Relaxed structures from a DFT study of interstitial W in Ta2O5 (C2/c)

They can include metastable forms and reference structures, such as a clean host or a free molecule. Learned potentials proposed many of the starting structures, and made any amorphous part.

A periodic cell (O50Ta20W, charge +4), relaxed in r2SCAN:
71
Lattice="6.4114 -7.3006 0.0282 -7.7548 -2.4335 5.341 -5.068 -7.3006 -5.3974" pbc="T T T"
Ta -0.842 -13.535 -4.062
Ta -3.594 -10.911 -3.983
O -5.431 -6.844 -4.035
Ta -3.631 -6.234 -3.886
O -1.769 -10.106 -3.358
O -1.806 -14.996 -3.341
O -4.287 -9.449 -2.883
O 2.069 -11.856 -2.794
O -0.771 -12.442 -2.567
O -7.169 -10.056 -2.56
O -0.77 -7.567 -2.541
O -3.276 -11.836 -2.059
O 3.109 -9.366 -1.952
O -3.287 -6.971 -1.978
Ta -4.138 -13.422 -1.454
Ta -1.427 -10.942 -1.425
Ta -7.819 -8.594 -1.447
O -6.085 -7.817 -1.362
Ta -1.443 -6.068 -1.428
O 0.346 -10.247 -1.274
Ta -4.308 -8.533 -1.274
O 0.327 -5.345 -1.291
O -6.073 -12.832 -1.236
Ta 2.075 -6.057 -1.154
Ta 2.137 -10.846 -1.092
O -2.5 -14.282 -0.726
O -8.826 -11.87 -0.729
O -2.464 -9.405 -0.698
O 3.999 -6.916 -0.658
O -2.456 -4.507 -0.684
O -4.921 -14.982 -0.25
O -4.978 -10.043 -0.175
O -4.991 -5.171 -0.207
O 1.456 -2.747 -0.198
O 1.493 -7.615 -0.137
O -1.632 -11.938 0.132
O -7.698 -14.234 0.177
O -7.799 -9.513 0.15
O -1.44 -7.02 0.16
O -1.411 -2.139 0.16
O -10.331 -10.172 0.629
W -6.034 -13.657 0.721
O -4.274 -12.64 0.707
O -3.966 -7.672 0.678
O 2.535 -5.202 0.686
O -3.941 -2.817 0.705
Ta -8.551 -10.963 1.238
Ta -2.099 -8.512 1.211
Ta -8.54 -6.145 1.247
Ta -1.992 -3.646 1.211
O -0.357 -9.315 1.308
O -6.803 -6.863 1.303
Ta -5.046 -6.143 1.338
O -6.719 -11.824 1.422
Ta 1.386 -8.611 1.44
O -0.282 -4.416 1.386
Ta -4.959 -10.761 1.509
O -3.08 -5.234 1.935
O -3.154 -10.1 1.989
O -9.604 -7.664 1.969
O 0.711 -7.029 2.4
O -5.739 -9.382 2.518
O -5.59 -4.638 2.484
O -2.107 -7.637 2.845
O -8.573 -5.142 2.782
O -4.632 -2.095 3.338
O -4.607 -6.968 3.357
Ta -2.886 -6.024 3.669
Ta -2.749 -10.91 3.936
O -0.98 -10.246 4.007
Ta -5.628 -3.667 4.061

A periodic cell (O50Ta20W, charge +4, atomic moments summing to 1.8 μB), relaxed in r2SCAN:
71
Lattice="6.4114 -7.3006 0.0282 -7.7548 -2.4335 5.341 -5.068 -7.3006 -5.3974" pbc="T T T"
Ta -0.833 -13.508 -4.058
Ta -3.606 -10.924 -3.99
O -5.411 -6.827 -4.036
Ta -3.601 -6.307 -3.851
O -1.76 -10.102 -3.37
O -1.802 -15.004 -3.347
O 2.053 -11.836 -2.873
O -4.274 -9.448 -2.881
O -7.177 -10.068 -2.553
O -0.778 -12.449 -2.549
O -0.781 -7.572 -2.538
O -3.271 -11.824 -2.059
O 3.119 -9.371 -1.958
O -3.299 -6.96 -1.991
Ta -7.824 -8.591 -1.457
Ta -4.118 -13.397 -1.424
Ta -1.416 -10.931 -1.419
O -6.082 -7.83 -1.361
Ta -1.408 -6.044 -1.427
O -6.071 -12.789 -1.292
O 0.357 -10.244 -1.296
Ta -4.314 -8.563 -1.256
O 0.345 -5.335 -1.3
Ta 2.099 -6.067 -1.167
Ta 2.139 -10.9 -1.149
O -2.505 -14.293 -0.716
O -8.847 -11.855 -0.729
O -2.455 -9.394 -0.699
O 3.981 -6.942 -0.655
O -2.451 -4.519 -0.694
O -4.974 -10.065 -0.181
O -4.98 -5.191 -0.23
O 1.459 -2.742 -0.195
O -4.981 -14.922 -0.132
O 1.471 -7.604 -0.132
O -1.608 -11.932 0.132
O -7.827 -9.508 0.146
O -7.789 -14.316 0.15
O -1.426 -7.009 0.156
O -1.415 -2.162 0.184
O -10.354 -10.161 0.647
W -6.117 -13.518 0.655
O -4.192 -12.611 0.728
O -3.961 -7.682 0.671
O 2.513 -5.214 0.697
O -3.946 -2.825 0.67
Ta -8.551 -10.957 1.24
Ta -2.071 -8.492 1.215
Ta -2.032 -3.682 1.234
O -0.344 -9.309 1.313
O -6.807 -6.85 1.293
Ta -5.039 -6.155 1.332
Ta -8.556 -6.129 1.257
O -6.709 -11.777 1.39
Ta 1.412 -8.614 1.427
O -0.296 -4.414 1.38
Ta -4.873 -10.763 1.522
O -3.127 -5.243 1.942
O -3.117 -10.085 1.998
O -9.6 -7.676 1.979
O -5.729 -9.409 2.519
O 0.735 -7.055 2.462
O -5.63 -4.635 2.457
O -2.095 -7.616 2.841
O -8.562 -5.144 2.801
O -4.626 -6.977 3.335
O -4.63 -2.112 3.343
Ta -2.891 -6.045 3.726
Ta -2.747 -10.932 3.978
O -0.982 -10.241 4.032
Ta -5.637 -3.683 4.023

A periodic cell (O50Ta20W, charge +2), relaxed in r2SCAN:
71
Lattice="6.4114 -7.3006 0.0282 -7.7548 -2.4335 5.341 -5.068 -7.3006 -5.3974" pbc="T T T"
Ta -0.786 -13.379 -4.113
O -5.433 -6.82 -4.076
Ta -3.69 -10.981 -3.973
Ta -3.677 -6.117 -4.018
O -1.792 -14.945 -3.365
O -1.798 -10.11 -3.383
O 2.176 -11.882 -2.854
O -4.306 -9.464 -2.872
O -0.729 -7.604 -2.602
O -0.771 -12.436 -2.544
O -7.2 -10.021 -2.523
O -3.283 -11.818 -2.034
O 3.093 -9.326 -2.011
O -3.326 -6.962 -2.018
Ta -7.898 -8.476 -1.516
O -6.058 -12.648 -1.385
Ta -1.461 -10.948 -1.411
O 0.311 -10.194 -1.406
O -6.117 -7.801 -1.392
Ta -1.653 -6.047 -1.382
Ta -4.294 -13.377 -1.305
Ta 2.071 -10.871 -1.305
Ta -4.353 -8.527 -1.28
O 0.268 -5.369 -1.293
Ta 2.15 -5.995 -1.232
O -8.827 -11.773 -0.757
O -2.454 -14.234 -0.701
O -2.477 -9.392 -0.709
O 3.943 -6.921 -0.698
O -2.483 -4.454 -0.691
O -4.985 -14.886 -0.21
O -4.992 -10.027 -0.202
O 1.438 -7.56 -0.188
O -4.954 -5.108 -0.228
O 1.472 -2.698 -0.146
O -7.854 -14.304 0.118
O -1.456 -7.049 0.144
O -1.372 -11.86 0.165
O -1.453 -2.091 0.158
O -7.802 -9.292 0.271
O -10.349 -10.087 0.623
O -3.961 -7.633 0.638
O -3.968 -2.76 0.647
O -3.959 -12.52 0.656
O 2.455 -5.204 0.698
Ta -8.607 -11.135 1.14
Ta -2.118 -8.559 1.226
O -6.632 -6.812 1.246
Ta -8.54 -6.029 1.224
Ta -2.121 -3.575 1.237
O -6.775 -11.659 1.26
O -0.344 -9.253 1.317
O -0.375 -4.37 1.296
Ta -4.976 -11.002 1.369
Ta 1.41 -8.508 1.382
Ta -4.827 -5.997 1.358
O -9.544 -7.723 1.907
O -3.169 -10.08 1.974
O -3.092 -5.195 1.963
W -7.507 -8.38 2.07
O -5.694 -9.392 2.395
O 0.768 -7.024 2.516
O -5.653 -4.589 2.485
O -2.118 -7.579 2.807
O -8.556 -5.152 2.838
O -4.617 -6.907 3.351
O -4.63 -2.084 3.359
Ta -2.802 -10.899 3.919
Ta -2.738 -6.1 3.915
O -1.023 -10.205 3.993
Ta -5.678 -3.626 4.054

A periodic cell (O50Ta20W, charge +2, atomic moments summing to 1.8 μB), relaxed in r2SCAN:
71
Lattice="6.4114 -7.3006 0.0282 -7.7548 -2.4335 5.341 -5.068 -7.3006 -5.3974" pbc="T T T"
Ta -0.763 -13.377 -4.117
O -5.407 -6.812 -4.078
Ta -3.679 -10.953 -3.971
Ta -3.657 -6.098 -4.006
O -1.793 -14.938 -3.391
O -1.796 -10.111 -3.397
O 2.197 -11.87 -2.856
O -4.303 -9.452 -2.866
O -0.763 -12.436 -2.543
O -7.197 -10.016 -2.548
O -0.821 -7.675 -2.511
O -3.282 -11.815 -2.034
O 3.092 -9.329 -2.01
O -3.323 -6.935 -2.01
Ta -7.881 -8.466 -1.554
Ta -1.45 -10.908 -1.464
O -6.074 -12.65 -1.393
O 0.325 -10.203 -1.399
O -6.108 -7.786 -1.392
Ta -1.586 -6.083 -1.365
Ta -4.309 -13.373 -1.335
Ta 2.093 -10.89 -1.286
Ta -4.335 -8.504 -1.278
O 0.307 -5.326 -1.291
Ta 2.145 -6 -1.17
O -2.453 -14.228 -0.723
O -8.857 -11.797 -0.75
O -2.472 -9.379 -0.709
O 3.946 -6.931 -0.682
O -2.484 -4.478 -0.688
O -4.967 -14.867 -0.202
O -4.988 -10.009 -0.191
O 1.429 -7.578 -0.192
O -4.978 -5.116 -0.216
O 1.454 -2.685 -0.146
O -7.858 -14.306 0.118
O -1.384 -11.839 0.142
O -1.452 -2.118 0.145
O -7.811 -9.341 0.188
O -1.422 -7.039 0.197
O -3.957 -12.506 0.635
O -10.345 -10.067 0.625
O -3.962 -7.632 0.645
O -3.965 -2.767 0.646
O 2.457 -5.205 0.704
Ta -8.585 -11.073 1.136
Ta -8.555 -5.975 1.149
Ta -2.116 -8.55 1.24
Ta -2.117 -3.612 1.229
O -6.769 -11.651 1.279
O -0.347 -9.273 1.326
O -6.691 -6.804 1.31
O -0.363 -4.373 1.311
Ta -4.971 -10.988 1.375
Ta 1.404 -8.531 1.386
Ta -4.875 -6.02 1.37
O -9.477 -7.701 1.902
O -3.181 -10.073 1.98
O -3.12 -5.203 1.97
W -7.524 -8.51 2.065
O -5.709 -9.387 2.41
O 0.758 -7.027 2.495
O -5.655 -4.58 2.49
O -2.124 -7.587 2.824
O -8.575 -5.144 2.789
O -4.627 -6.936 3.346
O -4.632 -2.077 3.343
Ta -2.802 -10.911 3.921
Ta -2.761 -6.092 3.914
O -1.028 -10.211 3.995
Ta -5.674 -3.62 4.056

A periodic cell (O50Ta20W), relaxed in r2SCAN:
71
Lattice="6.4114 -7.3006 0.0282 -7.7548 -2.4335 5.341 -5.068 -7.3006 -5.3974" pbc="T T T"
Ta -0.794 -13.425 -4.106
O -5.413 -6.814 -4.066
Ta -3.606 -10.945 -3.999
Ta -3.658 -6.075 -3.95
O -1.771 -14.959 -3.385
O -1.794 -10.074 -3.384
O -4.289 -9.456 -2.885
O 2.078 -11.823 -2.825
O -7.153 -10.02 -2.593
O -0.753 -12.442 -2.534
O -0.783 -7.549 -2.536
O -3.245 -11.781 -2.046
O 3.154 -9.365 -1.966
O -3.296 -6.948 -2.022
O -6.016 -12.598 -1.452
Ta -7.807 -8.534 -1.484
Ta -1.434 -10.936 -1.435
O -6.048 -7.81 -1.371
Ta -1.45 -6.064 -1.419
Ta -4.145 -13.385 -1.344
O 0.339 -10.19 -1.339
Ta -4.28 -8.539 -1.28
Ta 2.115 -6.064 -1.288
O 0.328 -5.359 -1.339
Ta 2.108 -10.848 -1.172
O -8.871 -11.808 -0.768
O -2.391 -14.255 -0.746
O -2.433 -9.381 -0.704
O 3.99 -6.915 -0.677
O -2.452 -4.501 -0.713
O -4.946 -14.99 -0.35
O -4.932 -10.059 -0.199
O 1.489 -7.584 -0.163
O -4.95 -5.14 -0.195
O 1.456 -2.71 -0.184
O -1.47 -11.906 0.138
O -7.86 -9.437 0.114
O -1.45 -7.023 0.149
O -1.436 -2.15 0.128
O -7.792 -14.265 0.225
W -5.907 -13.353 0.577
O -10.4 -10.094 0.593
O -3.898 -12.657 0.711
O -3.935 -7.664 0.666
O 2.493 -5.203 0.691
O -3.947 -2.787 0.666
Ta -8.655 -10.89 1.216
Ta -2.068 -3.671 1.221
O -6.906 -11.686 1.277
O -0.338 -9.259 1.316
Ta -2.114 -8.543 1.268
O -6.691 -6.845 1.308
Ta -8.457 -6.134 1.257
O -0.31 -4.383 1.317
Ta -4.985 -11.004 1.408
Ta 1.416 -8.512 1.428
Ta -4.929 -6.103 1.384
O -9.547 -7.647 1.94
O -3.118 -10.091 1.983
O -3.106 -5.211 1.961
O 0.761 -7.009 2.441
O -5.696 -9.484 2.518
O -5.627 -4.593 2.47
O -2.092 -7.577 2.845
O -8.486 -5.144 2.802
O -4.605 -6.956 3.343
O -4.609 -2.084 3.322
Ta -2.768 -10.909 3.92
Ta -2.756 -6.026 3.9
O -0.996 -10.219 3.993
Ta -5.632 -3.628 4.042

A periodic cell (O50Ta20W, charge +6), relaxed in r2SCAN:
71
Lattice="6.4114 -7.3006 0.0282 -7.7548 -2.4335 5.341 -5.068 -7.3006 -5.3974" pbc="T T T"
Ta -0.841 -13.511 -4.065
O -5.383 -6.756 -4.054
Ta -3.564 -10.874 -4.027
Ta -3.534 -6.429 -3.838
O -1.732 -10.08 -3.389
O -1.79 -14.974 -3.34
O 1.994 -11.777 -2.949
O -4.237 -9.376 -2.941
O -0.777 -12.427 -2.567
O -7.15 -10.035 -2.56
O -0.801 -7.541 -2.577
O -3.267 -11.783 -2.085
O 3.124 -9.351 -2.002
O -3.31 -6.918 -1.983
Ta -7.808 -8.568 -1.465
Ta -4.101 -13.328 -1.44
Ta -1.392 -10.912 -1.434
O -6.067 -7.81 -1.362
Ta -1.383 -5.991 -1.444
O 0.387 -10.228 -1.333
Ta -4.314 -8.584 -1.264
O 0.367 -5.303 -1.322
O -6.07 -12.819 -1.173
Ta 2.11 -6.065 -1.168
Ta 2.176 -10.809 -1.062
O -8.815 -11.842 -0.768
O -2.548 -14.283 -0.721
O -2.435 -9.366 -0.717
O 4.026 -6.892 -0.672
O -2.432 -4.468 -0.714
O -4.967 -5.174 -0.295
O 1.481 -2.745 -0.258
O -4.965 -10.073 -0.214
O 1.499 -7.576 -0.131
O -5.05 -14.864 -0.035
O -1.635 -11.92 0.113
O -7.815 -9.491 0.138
O -1.398 -6.962 0.138
O -7.734 -14.169 0.204
O -1.385 -2.109 0.167
O -10.332 -10.187 0.584
O -3.946 -7.669 0.648
W -6.117 -13.512 0.741
O -4.249 -12.583 0.688
O 2.559 -5.181 0.67
O -3.936 -2.781 0.67
Ta -8.525 -10.939 1.213
Ta -2.044 -8.442 1.17
O -6.82 -6.852 1.245
Ta -8.554 -6.115 1.233
Ta -1.956 -3.62 1.217
O -6.668 -11.779 1.324
O -0.333 -9.297 1.28
Ta -5.062 -6.154 1.252
O -0.25 -4.386 1.388
Ta -4.819 -10.702 1.524
Ta 1.389 -8.564 1.457
O -3.066 -5.207 1.895
O -3.083 -10.048 1.985
O -9.645 -7.657 1.963
O -5.594 -4.631 2.377
O -5.728 -9.382 2.498
O 0.71 -7.02 2.467
O -2.063 -7.598 2.831
O -8.563 -5.122 2.774
O -4.6 -6.95 3.306
O -4.614 -2.095 3.315
Ta -2.914 -6.025 3.601
Ta -2.685 -10.884 3.95
O -0.929 -10.224 4.009
Ta -5.592 -3.706 3.957

A periodic cell (O50Ta20W, charge +1, atomic moments summing to 0.9 μB), relaxed in r2SCAN:
71
Lattice="6.4114 -7.3006 0.0282 -7.7548 -2.4335 5.341 -5.068 -7.3006 -5.3974" pbc="T T T"
Ta -0.79 -13.38 -4.138
O -5.442 -6.828 -4.079
Ta -3.665 -10.962 -3.978
Ta -3.683 -6.116 -4.008
O -1.8 -14.941 -3.387
O -1.795 -10.113 -3.395
O 2.158 -11.878 -2.858
O -4.297 -9.453 -2.868
O -0.777 -12.443 -2.559
O -7.194 -10.005 -2.549
O -0.812 -7.653 -2.515
O -3.285 -11.82 -2.031
O 3.093 -9.328 -2.013
O -3.342 -6.943 -2.005
Ta -7.88 -8.466 -1.534
O -6.064 -12.645 -1.382
Ta -1.46 -10.952 -1.422
O 0.314 -10.202 -1.4
O -6.105 -7.793 -1.384
Ta -1.601 -6.058 -1.383
Ta -4.3 -13.374 -1.299
Ta 2.08 -10.879 -1.299
Ta -4.331 -8.517 -1.275
O 0.284 -5.313 -1.271
Ta 2.122 -5.991 -1.24
O -2.457 -14.236 -0.715
O -8.85 -11.791 -0.744
O -2.472 -9.392 -0.704
O 3.939 -6.929 -0.707
O -2.484 -4.455 -0.694
O -4.989 -14.885 -0.205
O -4.989 -10.024 -0.201
O 1.429 -7.559 -0.191
O -4.957 -5.103 -0.225
O 1.456 -2.689 -0.151
O -7.852 -14.306 0.113
O -1.369 -11.885 0.144
O -1.451 -2.097 0.148
O -7.835 -9.34 0.199
O -1.43 -7.042 0.176
O -10.361 -10.082 0.632
O -3.948 -7.634 0.643
O -3.967 -2.754 0.646
O -3.96 -12.526 0.653
O 2.451 -5.201 0.689
Ta -8.583 -11.073 1.169
Ta -2.107 -8.54 1.232
Ta -8.519 -6.076 1.216
Ta -2.112 -3.59 1.222
O -6.768 -11.657 1.273
O -0.34 -9.263 1.327
O -6.601 -6.797 1.288
O -0.361 -4.356 1.314
Ta -4.964 -11 1.369
Ta 1.41 -8.507 1.382
Ta -4.841 -6.005 1.362
O -9.57 -7.749 1.898
O -3.17 -10.075 1.973
W -7.555 -8.422 2.049
O -3.084 -5.189 1.975
O -5.717 -9.399 2.391
O 0.764 -7.023 2.518
O -5.627 -4.567 2.489
O -2.119 -7.577 2.819
O -8.563 -5.155 2.821
O -4.612 -6.915 3.346
O -4.628 -2.075 3.351
Ta -2.792 -10.907 3.906
Ta -2.754 -6.08 3.919
O -1.017 -10.208 3.994
Ta -5.659 -3.618 4.059

A periodic cell (O50Ta20W, charge +3, atomic moments summing to 0.9 μB), relaxed in r2SCAN:
71
Lattice="6.4114 -7.3006 0.0282 -7.7548 -2.4335 5.341 -5.068 -7.3006 -5.3974" pbc="T T T"
Ta -0.822 -13.515 -4.059
Ta -3.608 -10.933 -3.973
O -5.42 -6.855 -4.037
Ta -3.641 -6.188 -3.896
O -1.801 -15.003 -3.351
O -1.764 -10.105 -3.366
O -4.284 -9.461 -2.869
O 2.028 -11.84 -2.818
O -0.771 -12.452 -2.551
O -7.177 -10.057 -2.558
O -0.765 -7.571 -2.541
O -3.268 -11.83 -2.05
O -3.292 -6.96 -1.994
O 3.113 -9.37 -1.945
Ta -7.824 -8.58 -1.45
Ta -4.149 -13.425 -1.428
Ta -1.43 -10.936 -1.425
O -6.081 -7.821 -1.365
Ta -1.441 -6.064 -1.431
O -6.07 -12.76 -1.343
O 0.34 -10.232 -1.285
Ta -4.3 -8.526 -1.274
O 0.329 -5.352 -1.299
Ta 2.087 -6.056 -1.167
Ta 2.121 -10.886 -1.138
O -2.472 -14.275 -0.723
O -8.842 -11.864 -0.721
O -2.458 -9.395 -0.701
O 3.979 -6.94 -0.655
O -2.46 -4.522 -0.688
O -4.91 -15 -0.284
O -4.963 -10.043 -0.172
O -4.989 -5.172 -0.195
O 1.455 -2.737 -0.173
O 1.477 -7.613 -0.143
O -1.596 -11.921 0.14
O -7.802 -9.508 0.143
O -7.752 -14.332 0.155
O -1.442 -7.021 0.153
O -1.426 -2.167 0.175
W -6.028 -13.603 0.616
O -10.33 -10.154 0.644
O -3.964 -7.673 0.676
O 2.514 -5.215 0.696
O -3.95 -2.825 0.692
O -4.174 -12.63 0.75
Ta -8.563 -10.955 1.234
Ta -2.092 -8.511 1.224
Ta -2.041 -3.685 1.238
O -0.352 -9.304 1.32
O -6.795 -6.844 1.312
Ta -8.542 -6.123 1.253
O -6.703 -11.815 1.362
Ta 1.406 -8.605 1.428
Ta -5.027 -6.139 1.366
O -0.301 -4.414 1.376
Ta -4.923 -10.779 1.506
O -3.137 -10.096 1.994
O -9.597 -7.658 1.97
O -3.123 -5.245 1.955
O 0.732 -7.036 2.415
O -5.73 -9.412 2.522
O -5.619 -4.629 2.5
O -2.107 -7.622 2.84
O -8.556 -5.142 2.802
O -4.627 -6.979 3.347
O -4.63 -2.101 3.347
Ta -2.867 -6.038 3.759
Ta -2.767 -10.936 3.97
O -0.996 -10.242 4.029
Ta -5.645 -3.654 4.068

A periodic cell (O50Ta20W, charge +3, atomic moments summing to 2.7 μB), relaxed in r2SCAN:
71
Lattice="6.4114 -7.3006 0.0282 -7.7548 -2.4335 5.341 -5.068 -7.3006 -5.3974" pbc="T T T"
Ta -0.816 -13.471 -4.08
Ta -3.612 -10.937 -3.992
O -5.412 -6.821 -4.037
Ta -3.608 -6.264 -3.884
O -1.795 -14.987 -3.364
O -1.783 -10.1 -3.368
O 2.07 -11.859 -2.852
O -4.29 -9.469 -2.869
O -7.173 -10.065 -2.561
O -0.774 -12.452 -2.54
O -0.796 -7.567 -2.536
O -3.271 -11.838 -2.05
O 3.115 -9.391 -1.961
O -3.301 -6.97 -2.005
Ta -7.819 -8.583 -1.473
Ta -4.12 -13.427 -1.412
Ta -1.427 -10.944 -1.42
O -6.073 -7.832 -1.359
Ta -1.423 -6.063 -1.414
O -6.05 -12.748 -1.289
O 0.35 -10.245 -1.307
Ta -4.305 -8.56 -1.26
O 0.335 -5.348 -1.301
Ta 2.097 -6.07 -1.191
Ta 2.124 -10.909 -1.144
O -2.475 -14.292 -0.729
O -8.866 -11.839 -0.744
O -2.458 -9.406 -0.695
O 3.979 -6.941 -0.656
O -2.458 -4.531 -0.69
O -4.983 -14.951 -0.175
O -4.972 -10.068 -0.174
O -4.973 -5.196 -0.215
O 1.451 -2.738 -0.189
O 1.472 -7.611 -0.146
O -1.561 -11.936 0.138
O -7.868 -9.482 0.134
O -7.791 -14.28 0.184
O -1.443 -7.032 0.156
O -1.434 -2.177 0.169
O -10.394 -10.154 0.626
W -6.018 -13.42 0.687
O -4.079 -12.615 0.715
O -3.955 -7.689 0.674
O 2.498 -5.216 0.698
O -3.952 -2.831 0.672
Ta -8.603 -10.94 1.233
Ta -2.089 -8.527 1.242
Ta -2.045 -3.704 1.24
O -0.34 -9.301 1.318
O -6.77 -6.858 1.307
Ta -8.524 -6.138 1.261
O -6.802 -11.685 1.368
Ta 1.421 -8.601 1.42
Ta -5.001 -6.153 1.358
O -0.303 -4.423 1.373
Ta -4.921 -10.834 1.498
O -3.134 -10.089 2.005
O -9.586 -7.673 1.969
O -3.122 -5.246 1.971
O 0.734 -7.051 2.447
O -5.697 -9.414 2.525
O -5.641 -4.631 2.455
O -2.093 -7.602 2.84
O -8.545 -5.154 2.805
O -4.633 -2.11 3.333
O -4.618 -6.969 3.356
Ta -2.865 -6.065 3.812
Ta -2.765 -10.939 3.967
O -0.999 -10.247 4.018
Ta -5.646 -3.674 4.018

A periodic cell (O50Ta20W, charge +5, atomic moments summing to 0.9 μB), relaxed in r2SCAN:
71
Lattice="6.4114 -7.3006 0.0282 -7.7548 -2.4335 5.341 -5.068 -7.3006 -5.3974" pbc="T T T"
Ta -0.853 -13.53 -4.056
Ta -3.592 -10.91 -3.995
O -5.411 -6.798 -4.038
Ta -3.574 -6.37 -3.851
O -1.762 -10.106 -3.364
O -1.804 -14.998 -3.334
O 2.072 -11.825 -2.877
O -4.274 -9.432 -2.899
O -0.779 -12.445 -2.56
O -7.17 -10.062 -2.553
O -0.79 -7.569 -2.543
O -3.282 -11.828 -2.062
O 3.115 -9.366 -1.963
O -3.301 -6.963 -1.982
Ta -4.126 -13.393 -1.424
Ta -1.421 -10.941 -1.418
Ta -7.823 -8.6 -1.448
O -6.085 -7.829 -1.356
Ta -1.41 -6.041 -1.424
O 0.359 -10.26 -1.294
Ta -4.322 -8.573 -1.258
O 0.344 -5.332 -1.294
O -6.085 -12.837 -1.198
Ta 2.092 -6.071 -1.156
Ta 2.151 -10.852 -1.09
O -2.529 -14.3 -0.714
O -8.832 -11.863 -0.74
O -2.459 -9.4 -0.699
O 4.003 -6.917 -0.657
O -2.448 -4.503 -0.692
O -4.982 -5.192 -0.253
O -4.984 -10.068 -0.185
O 1.462 -2.757 -0.216
O -4.984 -14.933 -0.094
O 1.486 -7.602 -0.122
O -1.641 -11.945 0.131
O -7.743 -14.21 0.183
O -7.826 -9.516 0.154
O -1.427 -7.007 0.158
O -1.401 -2.132 0.174
O -10.351 -10.194 0.631
W -6.116 -13.569 0.739
O -4.272 -12.617 0.704
O -3.963 -7.683 0.668
O 2.536 -5.205 0.689
O -3.945 -2.811 0.683
Ta -8.535 -10.971 1.245
Ta -2.075 -8.493 1.201
Ta -1.987 -3.644 1.216
O -0.349 -9.319 1.302
O -6.817 -6.869 1.282
Ta -5.058 -6.162 1.297
Ta -8.554 -6.145 1.253
O -6.715 -11.796 1.421
O -0.279 -4.415 1.39
Ta -4.895 -10.746 1.525
Ta 1.386 -8.604 1.451
O -3.09 -5.23 1.917
O -3.129 -10.086 1.993
O -9.615 -7.681 1.978
O -5.607 -4.647 2.433
O -5.741 -9.392 2.517
O 0.705 -7.051 2.462
O -2.094 -7.626 2.843
O -8.574 -5.144 2.788
O -4.612 -6.969 3.337
O -4.63 -2.112 3.338
Ta -2.909 -6.031 3.639
Ta -2.727 -10.91 3.951
O -0.962 -10.248 4.015
Ta -5.619 -3.706 4.009

A periodic cell (O50Ta20W, charge +4), relaxed in r2SCAN:
71
Lattice="6.4114 -7.3006 0.0282 -7.7548 -2.4335 5.341 -5.068 -7.3006 -5.3974" pbc="T T T"
Ta -0.891 -13.656 -4.205
O -5.443 -6.79 -4.102
Ta -3.657 -11.001 -4.009
Ta -3.639 -6.181 -3.979
W 0.209 -10.883 -3.555
O -1.814 -15.039 -3.375
O -1.705 -10.192 -3.41
O 1.987 -11.73 -2.963
O -4.187 -9.477 -2.883
O -0.772 -12.456 -2.672
O -7.181 -10.038 -2.56
O -0.8 -7.646 -2.51
O -3.288 -11.856 -1.997
O 3.133 -9.379 -1.987
O -3.333 -6.902 -2.04
O 0.283 -10.366 -1.606
O -6.1 -7.793 -1.463
Ta -1.423 -6.117 -1.468
O -6.125 -12.685 -1.386
Ta -7.881 -8.526 -1.439
O 0.32 -5.361 -1.39
Ta -4.359 -13.435 -1.262
Ta -1.658 -11.012 -1.294
Ta -4.348 -8.472 -1.327
Ta 2.085 -6.071 -1.287
Ta 2.24 -10.943 -1.16
O -2.47 -4.51 -0.755
O -2.474 -14.27 -0.706
O -8.853 -11.819 -0.742
O -2.459 -9.397 -0.683
O 3.991 -6.927 -0.71
O -4.992 -14.897 -0.168
O -4.951 -10.003 -0.235
O -5.004 -5.154 -0.228
O 1.456 -2.733 -0.167
O 1.47 -7.572 -0.141
O -7.776 -9.425 0.146
O -7.785 -14.201 0.201
O -1.401 -11.925 0.225
O -1.454 -6.983 0.163
O -1.44 -2.113 0.165
O -3.93 -12.513 0.64
O -10.373 -10.091 0.617
O -3.967 -7.656 0.634
O -3.989 -2.794 0.627
O 2.505 -5.231 0.663
Ta -8.524 -10.901 1.17
O -0.383 -9.282 1.25
Ta -2.12 -8.462 1.24
Ta -8.58 -6.173 1.234
Ta -2.067 -3.598 1.236
O -6.606 -11.679 1.265
O -6.796 -6.881 1.261
Ta -5.07 -6.14 1.337
O -0.343 -4.405 1.318
Ta -4.815 -10.865 1.371
Ta 1.343 -8.556 1.425
O -3.117 -5.211 1.93
O -3.078 -10.085 1.983
O -9.614 -7.674 1.969
O -5.639 -9.462 2.479
O 0.75 -7.05 2.527
O -5.637 -4.634 2.47
O -8.531 -5.191 2.807
O -2.115 -7.609 2.876
O -4.622 -6.957 3.319
O -4.628 -2.112 3.328
Ta -2.833 -5.966 3.684
Ta -2.737 -10.976 3.887
O -0.993 -10.234 3.996
Ta -5.651 -3.669 4.039
